Relaxed structures from a DFT study of Mo at the Σ5 (310)[001] symmetric tilt grain boundary in fcc Rh

They can include metastable forms and reference structures, such as a clean host or a free molecule. Learned potentials proposed many of the starting structures, and made any amorphous part.

A bicrystal and its third vector (MoRh151), relaxed in r2SCAN:
152
Lattice="7.6012 6.0093 -0.0008 -7.6012 6.0093 -0.0007 -0.0002 -0.0029 23.5536" pbc="T T T"
Rh -1.903 2.794 0.585
Rh 1.902 2.791 0.584
Rh -1.906 8.801 0.584
Rh 1.899 8.803 0.584
Rh -0.003 0.891 0.984
Rh -3.803 6.894 0.989
Rh -0.001 6.901 0.984
Rh 3.798 6.905 0.996
Rh -5.702 5.111 1.774
Rh -1.904 5.111 1.774
Rh 1.896 5.109 1.769
Rh 5.701 5.109 1.769
Rh -3.803 3.302 2.269
Rh 0 3.306 2.263
Rh 3.798 3.299 2.274
Rh -0.004 9.316 2.263
Rh -1.895 1.507 2.857
Rh 1.895 1.505 2.857
Rh -1.899 7.514 2.857
Rh 1.89 7.517 2.856
Rh -3.803 5.701 3.491
Rh 0 5.694 3.489
Rh 3.798 5.714 3.464
Rh -0.004 11.703 3.489
Rh -1.903 3.896 4.114
Rh 1.901 3.896 4.117
Rh -1.905 9.906 4.117
Rh 1.898 9.906 4.114
Rh -0.014 2.1 4.674
Rh -3.803 8.11 4.69
Rh 0.01 8.109 4.674
Rh 3.798 8.105 4.69
Rh -5.702 6.323 5.267
Rh -1.903 6.323 5.268
Rh 1.901 6.317 5.267
Rh 5.697 6.317 5.267
Rh -3.803 4.493 5.883
Rh 0 4.516 5.892
Rh 3.799 4.491 5.902
Rh -0.004 10.525 5.892
Rh -1.898 2.697 6.514
Rh 1.91 2.707 6.519
Rh -1.914 8.716 6.519
Rh 1.894 8.706 6.513
Rh 0.015 0.925 7.084
Rh -3.803 6.935 7.096
Rh -0.019 6.934 7.084
Rh 3.799 6.92 7.085
Rh -5.707 5.13 7.665
Rh -1.899 5.13 7.665
Rh 1.92 5.11 7.666
Rh 5.678 5.11 7.666
Rh -3.803 3.322 8.293
Rh -0.003 3.325 8.288
Rh -0.001 9.334 8.288
Mo 3.799 3.322 8.366
Rh -1.905 1.507 8.924
Rh 1.913 1.524 8.914
Rh -1.917 7.533 8.914
Rh 1.901 7.516 8.923
Rh -3.803 5.717 9.515
Rh 0.016 5.719 9.514
Rh 3.799 5.712 9.498
Rh -0.02 11.728 9.514
Rh -1.896 3.918 10.006
Rh 1.886 3.919 10.02
Rh -1.889 9.928 10.02
Rh 1.893 9.928 10.006
Rh -0.005 2.115 10.776
Rh -3.803 8.143 10.761
Rh 0.001 8.125 10.776
Rh 3.799 8.189 10.812
Rh -5.71 6.228 11.192
Rh -1.895 6.228 11.193
Rh 1.907 6.245 11.198
Rh 5.691 6.245 11.198
Rh -1.896 3.214 12.365
Rh 1.898 3.198 12.373
Rh -1.902 9.208 12.373
Rh 1.892 9.223 12.364
Rh -3.802 5.111 12.759
Rh 0.006 5.108 12.766
Rh 3.799 5.109 12.776
Rh -0.01 11.117 12.766
Rh -5.703 6.895 13.548
Rh -1.902 6.895 13.549
Rh 1.901 6.902 13.553
Rh 5.696 6.902 13.553
Rh 3.799 8.708 14.047
Rh -0.004 2.697 14.052
Rh -3.803 8.707 14.055
Rh 0 8.707 14.052
Rh -1.901 4.495 14.633
Rh 1.899 4.495 14.633
Rh -1.903 10.504 14.633
Rh 1.897 10.504 14.633
Rh -0.003 0.3 15.266
Rh -3.803 6.307 15.265
Rh -0.001 6.309 15.266
Rh 3.798 6.311 15.268
Rh -1.903 2.104 15.895
Rh 1.898 2.102 15.893
Rh -1.902 8.111 15.893
Rh 1.899 8.113 15.895
Rh -3.803 3.898 16.47
Rh -0.002 3.898 16.47
Rh 3.799 3.899 16.472
Rh -0.002 9.908 16.47
Rh -5.703 5.687 17.044
Rh -1.902 5.687 17.044
Rh 1.898 5.686 17.045
Rh 5.699 5.686 17.045
Rh -0.003 1.487 17.667
Rh -3.803 7.496 17.666
Rh -0.002 7.497 17.667
Rh 3.798 7.498 17.669
Rh -1.903 3.298 18.293
Rh 1.898 3.298 18.292
Rh -1.902 9.307 18.292
Rh 1.899 9.307 18.292
Rh -3.803 5.087 18.865
Rh -0.002 5.086 18.865
Rh 3.798 5.086 18.866
Rh -0.002 11.096 18.865
Rh -5.703 6.882 19.441
Rh -1.903 6.882 19.442
Rh 1.898 6.881 19.443
Rh 5.699 6.881 19.442
Rh -0.003 2.674 20.069
Rh -3.803 8.684 20.068
Rh -0.002 8.683 20.069
Rh 3.798 8.685 20.07
Rh -1.902 4.491 20.701
Rh 1.897 4.49 20.7
Rh -1.901 10.499 20.7
Rh 1.898 10.5 20.7
Rh -0.002 0.277 21.286
Rh -3.803 6.286 21.286
Rh -0.003 6.286 21.286
Rh 3.798 6.286 21.285
Rh -1.903 2.086 21.787
Rh 1.899 2.085 21.787
Rh -1.904 8.094 21.787
Rh 1.898 8.095 21.787
Rh -3.803 3.874 22.558
Rh -0.003 3.875 22.561
Rh 3.798 3.877 22.557
Rh -0.002 9.884 22.561
Rh -5.703 5.778 22.972
Rh -1.903 5.778 22.972
Rh 1.898 5.779 22.969
Rh 5.699 5.779 22.97

A bicrystal and its third vector (MoRh37), relaxed in r2SCAN:
38
Lattice="3.8006 0 0 0 6.0093 -0.004 0.0002 -0.0156 23.582" pbc="T T T"
Rh 1.899 2.81 0.582
Rh 3.799 0.91 0.978
Rh 1.899 5.13 1.77
Rh 3.799 3.325 2.259
Rh 1.899 1.527 2.863
Rh 3.799 5.723 3.474
Rh 1.899 3.915 4.119
Rh 3.799 2.107 4.661
Rh 1.899 0.322 5.277
Rh 3.799 4.499 5.905
Rh 1.899 2.726 6.53
Rh 3.799 0.968 7.096
Rh 1.899 5.121 7.673
Mo 3.799 3.339 8.36
Rh 1.899 1.558 8.914
Rh 3.799 5.716 9.529
Rh 1.899 3.949 10.039
Rh 3.799 2.182 10.772
Rh 1.899 0.265 11.214
Rh 1.899 3.164 12.4
Rh 3.799 5.063 12.777
Rh 1.899 0.848 13.579
Rh 3.799 2.657 14.08
Rh 1.899 4.456 14.65
Rh 3.799 0.259 15.291
Rh 1.899 2.063 15.918
Rh 3.799 3.86 16.495
Rh 1.899 5.648 17.069
Rh 3.799 1.449 17.692
Rh 1.899 3.259 18.316
Rh 3.799 5.049 18.888
Rh 1.899 0.835 19.467
Rh 3.799 2.637 20.094
Rh 1.899 4.451 20.723
Rh 3.799 0.239 21.31
Rh 1.899 2.047 21.816
Rh 3.799 3.839 22.576
Rh 1.899 5.741 22.994
